Relaxed surfaces of Ba3SrTi4O12 (I4mm)

Miller indices refer to the conventional cell with roughly a = 8.0 Å, c = 8.4 Å. A slab's termination, or an adsorbate's site, needn't be the most stable one. Unless it was free, the lattice is the bulk crystal's, which may come from another functional.

A (001) slab (18 Ba, 72 O, 6 Sr and 24 Ti atoms), relaxed in r2SCAN+rVV10 with the first 48 atoms held:
120
Lattice="11.1739 0 0 0 11.1739 0 0 0 27.8121" pbc="T T F"
Ba 0 0 11.87
Sr 5.587 0 11.919
Ba 2.793 2.793 11.873
Ba 8.38 2.793 11.873
Sr 0 5.587 11.919
Ba 5.587 5.587 11.87
Ba 2.793 8.38 11.873
Ba 8.38 8.38 11.873
O 1.391 1.391 13.825
O 4.203 1.383 13.809
O 6.97 1.383 13.809
O 9.783 1.391 13.825
O 1.383 4.203 13.809
O 4.196 4.196 13.825
O 6.978 4.196 13.825
O 9.79 4.203 13.809
O 1.383 6.97 13.809
O 4.196 6.978 13.825
O 6.978 6.978 13.825
O 9.79 6.97 13.809
O 1.391 9.783 13.825
O 4.203 9.79 13.809
O 6.97 9.79 13.809
O 9.783 9.783 13.825
Ti 2.787 0 13.944
Ti 8.386 0 13.944
Ti 0 2.787 13.944
Ti 5.587 2.8 13.944
Ti 2.8 5.587 13.944
Ti 8.374 5.587 13.944
Ti 0 8.386 13.944
Ti 5.587 8.374 13.944
O 2.761 0 15.794
O 8.413 0 15.794
O 0 2.761 15.794
O 5.587 2.826 15.794
O 2.826 5.587 15.794
O 8.348 5.587 15.794
O 5.587 8.348 15.794
O 0 8.413 15.794
Sr 0 0 15.939
Ba 5.587 0 15.889
Ba 2.793 2.793 15.893
Ba 8.38 2.793 15.893
Ba 0 5.587 15.889
Sr 5.587 5.587 15.939
Ba 2.793 8.38 15.893
Ba 8.38 8.38 15.893
Sr 0.001 11.173 7.787
Sr 5.588 5.587 8.145
O 10.678 8.942 8.349
O 0.5 2.226 8.356
O 9.544 0.502 9.34
O 1.631 10.667 9.342
O 9.472 4.027 9.515
O 6.791 4.137 9.53
O 4.114 4.333 9.502
O 7.061 6.84 9.503
O 4.384 7.037 9.529
O 1.702 7.145 9.515
O 3.991 1.632 9.587
Ti 11.148 3.235 9.643
Ti 0.027 7.938 9.641
O 7.183 9.542 9.588
O 6.706 1.343 9.781
O 1.283 4.536 9.84
O 9.892 6.637 9.84
O 4.469 9.831 9.782
Ti 7.976 0.015 9.902
Ti 5.499 2.787 9.91
Ti 8.408 5.528 9.914
Ti 2.765 5.645 9.914
Ti 5.675 8.388 9.91
Ti 3.198 11.159 9.903
O 11.162 2.704 11.454
O 0.012 8.47 11.452
O 2.92 0.051 11.707
O 5.505 2.82 11.689
O 8.346 5.5 11.703
O 2.828 5.674 11.703
O 5.668 8.354 11.689
O 8.254 11.123 11.706
O 1.381 1.383 17.829
O 4.147 1.439 17.842
O 7.027 1.439 17.841
O 9.793 1.383 17.829
O 1.439 4.148 17.841
O 9.736 4.148 17.841
O 4.204 4.204 17.829
O 6.97 4.204 17.829
O 1.439 7.026 17.841
O 4.204 6.969 17.828
O 6.97 6.969 17.828
O 9.736 7.026 17.841
O 4.147 9.734 17.841
O 7.027 9.734 17.842
O 1.381 9.79 17.829
O 9.793 9.79 17.829
Ti 2.837 0.001 18.068
Ti 8.335 0.001 18.068
Ti -0.001 2.839 18.075
Ti 5.586 2.75 18.069
Ti 2.748 5.588 18.071
Ti 8.424 5.588 18.071
Ti -0.001 8.336 18.076
Ti 5.586 8.425 18.069
Ba 0 0 19.783
O 2.672 0 19.842
O 8.502 0 19.842
O 0 2.673 19.847
O 5.587 2.915 19.843
O 2.914 5.587 19.844
Ba 5.587 5.587 19.782
O 8.259 5.587 19.844
O 5.587 8.259 19.843
O 0 8.501 19.847
Ba 2.796 2.792 19.868
Ba 8.378 2.793 19.868
Ba 2.796 8.383 19.868
Ba 8.378 8.382 19.868

A (112) slab (12 Ba, 48 O, 4 Sr and 16 Ti atoms), relaxed in r2SCAN+rVV10 with the first 28 atoms held:
80
Lattice="6.8825 0 0 0 11.1739 0 0 0 28.8595" pbc="T T F"
Ba 4.47 2.793 12.031
Ba 4.47 8.38 12.031
Ti 0.993 2.787 12.08
Ti 0.993 8.386 12.08
O 2.192 1.391 12.796
O 2.195 4.203 12.779
O 2.195 6.97 12.779
O 2.192 9.783 12.796
O 6.795 2.761 13.582
O 6.795 8.413 13.582
Ti 3.256 0 13.708
Sr 6.711 0 13.7
Ti 3.266 5.587 13.715
Ba 6.739 5.587 13.659
O 4.484 1.383 14.425
O 4.469 4.196 14.434
O 4.469 6.978 14.434
O 4.484 9.79 14.425
O 2.154 0 15.194
O 2.207 5.587 15.232
Ba 2.122 2.793 15.294
Ti 5.528 2.8 15.343
Ba 2.122 8.38 15.294
Ti 5.528 8.374 15.343
O 6.73 1.383 16.041
O 6.73 9.79 16.041
O 6.727 4.196 16.059
O 6.727 6.978 16.059
O 2.515 2.766 7.602
O 2.516 8.408 7.602
Ba 0.121 2.808 8.57
Ba 0.121 8.366 8.57
O 0.055 0 8.903
Ti 3.496 2.826 9.011
O 0.195 5.587 8.967
Ti 3.496 8.349 9.011
O 4.556 1.386 9.508
O 4.585 4.247 9.459
O 4.586 6.928 9.459
O 4.556 9.788 9.507
Ti 5.796 0 10.237
Ti 5.839 5.587 10.222
O 2.198 2.87 10.328
O 2.199 8.304 10.328
Ba 2.274 0 10.432
Sr 2.271 5.587 10.589
O 6.826 1.406 11.218
O 6.808 4.176 11.231
O 6.808 6.999 11.231
O 6.826 9.768 11.219
O 4.455 0 12.14
O 4.399 5.587 12.11
Ti 1.001 0 16.797
Ba 4.388 0 16.822
Ti 1.039 5.587 16.84
Sr 4.395 5.587 16.754
O 4.478 2.829 16.894
O 4.478 8.345 16.894
O 2.109 1.357 17.704
O 2.12 4.232 17.71
O 2.121 6.942 17.709
O 2.108 9.816 17.704
O 6.694 0 18.489
Ba 6.663 2.799 18.487
O 6.665 5.587 18.486
Ba 6.663 8.375 18.487
Ti 3.131 2.787 18.706
Ti 3.131 8.388 18.707
O 4.332 4.164 19.442
O 4.332 7.011 19.443
O 4.351 1.414 19.463
O 4.35 9.76 19.463
Ti 5.416 5.587 19.848
Ti 5.467 0 19.886
Sr 1.929 0.001 20.045
O 1.959 2.749 20.008
O 1.959 8.425 20.008
Ba 1.946 5.587 20.324
O 6.611 0 21.171
O 6.441 5.587 21.232

A (103) slab (15 Ba, 60 O, 5 Sr and 20 Ti atoms), relaxed in r2SCAN+rVV10 with the first 37 atoms held:
100
Lattice="7.9011 0 0 3.9506 12.5147 0 0 0 29.1003" pbc="T T F"
O 1.998 4.435 12.304
O 5.903 4.435 12.304
O 5.934 10.683 12.35
O 9.868 10.683 12.35
Ba 3.951 2.574 13.04
Ba 7.901 2.573 13.036
O 3.951 8.79 12.975
O 7.901 8.821 12.982
Ti 5.93 8.855 13.095
Ti 9.872 8.855 13.095
O 1.998 0.65 13.588
O 5.903 0.65 13.588
O 5.907 6.937 13.604
O 9.895 6.937 13.604
O 3.951 5.084 14.232
O 7.901 5.063 14.256
Ba 3.951 11.347 14.308
Ti 1.971 5.105 14.367
Ti 5.93 5.105 14.367
Sr 7.901 11.362 14.352
O 5.949 9.467 14.842
O 9.853 9.467 14.842
O 1.967 3.201 14.887
O 5.934 3.201 14.887
O 3.951 1.307 15.513
O 7.901 1.338 15.519
Ti 1.971 1.372 15.633
Ti 5.93 1.372 15.633
Ba 3.951 7.605 15.574
Ba 7.901 7.606 15.577
O 1.952 5.682 16.125
O 5.949 5.682 16.125
O 5.945 11.969 16.141
O 9.858 11.969 16.141
Ba 3.951 3.865 16.846
O 3.951 10.096 16.793
O 7.901 10.116 16.77
O 3.951 11.428 7.546
O 7.901 11.427 7.583
Ti 5.905 11.042 7.947
Ti 9.897 11.042 7.947
O 5.912 9.392 8.471
O 9.89 9.392 8.471
O 3.951 7.492 9.127
O 7.901 7.507 9.159
Ba 3.951 1.21 9.303
Ti 5.906 7.415 9.355
Ti 9.896 7.415 9.355
Sr 7.901 1.173 9.546
O 5.882 11.935 9.496
O 9.92 11.935 9.496
O 1.987 5.616 9.809
O 5.914 5.616 9.809
O 3.951 3.691 10.306
O 7.901 3.655 10.291
Ba 3.951 9.974 10.508
Ba 7.901 9.964 10.487
Ti 1.989 3.903 10.613
Ti 5.912 3.903 10.613
O 1.97 1.874 10.882
O 5.931 1.874 10.882
O 5.889 8.118 11
O 9.913 8.118 11
O 3.951 0.001 11.623
O 7.901 0.015 11.641
Ba 7.901 6.33 11.847
Ti 1.992 0.037 11.926
Ti 5.909 0.037 11.926
Sr 3.951 6.372 11.975
Ti 5.93 10.179 16.994
Ti 9.873 10.179 16.994
Sr 7.901 3.859 17.078
O 1.946 2.01 17.281
O 5.955 2.01 17.281
O 5.92 8.266 17.342
O 9.882 8.266 17.342
O 3.951 6.461 18.028
O 7.901 6.481 18.094
Ti 5.925 6.414 18.267
Ti 9.877 6.414 18.267
Ba 3.951 0.221 18.453
Ba 7.901 0.196 18.492
O 1.944 4.634 18.672
O 5.957 4.634 18.672
O 5.88 10.584 18.723
O 9.922 10.584 18.723
Sr 3.951 8.794 19.094
O 7.901 2.842 19.324
O 3.951 2.851 19.321
Ba 7.901 8.883 19.375
Ti 1.984 2.695 19.723
Ti 5.917 2.695 19.723
O 1.989 0.947 19.942
O 5.912 0.947 19.942
O 5.852 7.171 19.926
O 9.95 7.171 19.926
Ba 3.951 5.123 20.763
Ba 7.901 5.09 20.781
O 1.975 3.608 21.252
O 5.926 3.608 21.252

A (105) slab (21 Ba, 84 O, 7 Sr and 28 Ti atoms), relaxed in r2SCAN+rVV10 with the first 60 atoms held:
140
Lattice="7.9011 0 0 3.9506 20.1576 0 0 0 27.9863" pbc="T T F"
O 3.951 19.423 11.831
Ba 3.951 9.341 11.908
Ba 7.901 9.34 11.904
O 7.901 19.399 11.852
Ti 5.93 19.427 11.968
Ti 9.872 19.427 11.968
O 1.998 7.363 12.209
O 5.903 7.363 12.209
O 5.934 17.472 12.244
O 9.868 17.472 12.244
O 3.951 15.515 12.626
O 7.901 15.545 12.637
Sr 3.951 5.478 12.74
Ba 7.901 5.469 12.695
Ti 5.93 15.564 12.754
Ti 9.872 15.564 12.754
O 1.998 3.536 12.988
O 5.903 3.536 12.988
O 5.907 13.598 13.016
O 9.895 13.598 13.016
O 3.951 11.68 13.407
O 7.901 11.657 13.428
Ba 3.951 1.598 13.483
Ba 7.901 1.597 13.48
Ti 5.93 11.685 13.543
Ti 9.872 11.685 13.543
O 1.967 9.73 13.82
O 5.934 9.73 13.82
O 5.949 19.778 13.785
O 9.853 19.778 13.785
O 3.951 7.772 14.202
O 7.901 7.802 14.212
Ti 1.971 7.822 14.329
Ti 5.93 7.822 14.329
Ba 3.951 17.884 14.271
Sr 7.901 17.894 14.316
O 1.994 5.855 14.592
O 5.907 5.855 14.592
O 5.949 15.952 14.563
O 9.853 15.952 14.563
O 3.951 3.938 14.982
O 7.901 3.915 15.003
Ti 1.971 3.942 15.119
Ti 5.93 3.942 15.119
Ba 3.951 14.012 15.055
Ba 7.901 14.013 15.059
O 1.967 1.987 15.395
O 5.934 1.987 15.395
O 5.949 12.035 15.36
O 9.853 12.035 15.36
O 3.951 0.03 15.777
O 7.901 0.06 15.787
Ba 3.951 10.142 15.846
Ti 1.971 0.079 15.905
Ti 5.93 0.079 15.905
Sr 7.901 10.151 15.891
O 1.952 8.209 16.139
O 5.949 8.209 16.139
O 5.945 18.27 16.167
O 9.858 18.27 16.167
O 3.951 18.932 7.687
O 7.901 18.886 7.684
Ti 5.91 18.445 7.985
Ti 9.892 18.445 7.985
O 5.908 16.757 8.242
O 9.894 16.757 8.242
O 3.951 14.763 8.674
O 7.901 14.762 8.688
Ti 5.908 14.559 8.877
Ti 9.895 14.559 8.877
O 5.896 12.801 9.109
O 9.906 12.801 9.109
O 3.951 10.881 9.496
O 7.901 10.872 9.501
Ba 3.951 0.744 9.616
Ti 5.912 10.812 9.662
Ti 9.89 10.812 9.662
O 5.899 19.083 9.679
O 9.903 19.083 9.679
Sr 7.901 0.652 9.82
O 1.986 8.918 9.905
O 5.915 8.918 9.905
O 3.951 6.935 10.311
O 7.901 6.952 10.307
Ba 3.951 16.957 10.312
Ba 7.901 16.962 10.297
Ti 1.988 7.079 10.446
Ti 5.913 7.079 10.446
O 5.899 15.107 10.617
O 9.903 15.107 10.617
O 1.994 5.003 10.685
O 5.908 5.003 10.685
O 3.951 3.01 10.933
O 7.901 2.964 10.892
Sr 3.951 13.117 11.147
Ba 7.901 13.145 11.1
Ti 1.985 3.308 11.209
Ti 5.916 3.308 11.209
O 1.968 1.113 11.28
O 5.933 1.113 11.28
O 5.894 11.275 11.401
O 9.908 11.275 11.401
O 3.951 16.404 16.616
O 7.901 16.431 16.599
Ti 5.93 16.331 16.75
Ti 9.872 16.331 16.75
O 1.922 4.08 16.912
O 5.979 4.08 16.912
Ba 3.951 6.333 16.91
Ba 7.901 6.311 16.929
O 5.921 14.508 16.96
O 9.882 14.508 16.96
Sr 7.901 2.406 17.105
O 3.951 12.594 17.339
Ba 3.951 2.467 17.371
O 7.901 12.606 17.407
Ti 5.926 12.426 17.556
Ti 9.876 12.426 17.556
O 1.943 0.464 17.694
O 5.959 0.464 17.694
O 5.953 10.672 17.763
O 9.849 10.672 17.763
O 3.951 8.769 18.147
O 7.901 8.785 18.112
Ba 3.951 18.635 18.129
Ba 7.901 18.64 18.101
O 1.979 6.76 18.537
O 5.922 6.76 18.537
Ti 1.972 8.509 18.483
Ti 5.929 8.509 18.483
O 5.909 16.781 18.546
O 9.893 16.781 18.546
Sr 3.951 14.65 18.716
Ba 7.901 14.709 18.98
O 5.851 13.052 19.302
O 9.951 13.052 19.302
Ba 7.901 10.738 19.862
Ba 3.951 10.752 19.87
O 1.967 9.247 20.129
O 5.934 9.247 20.129
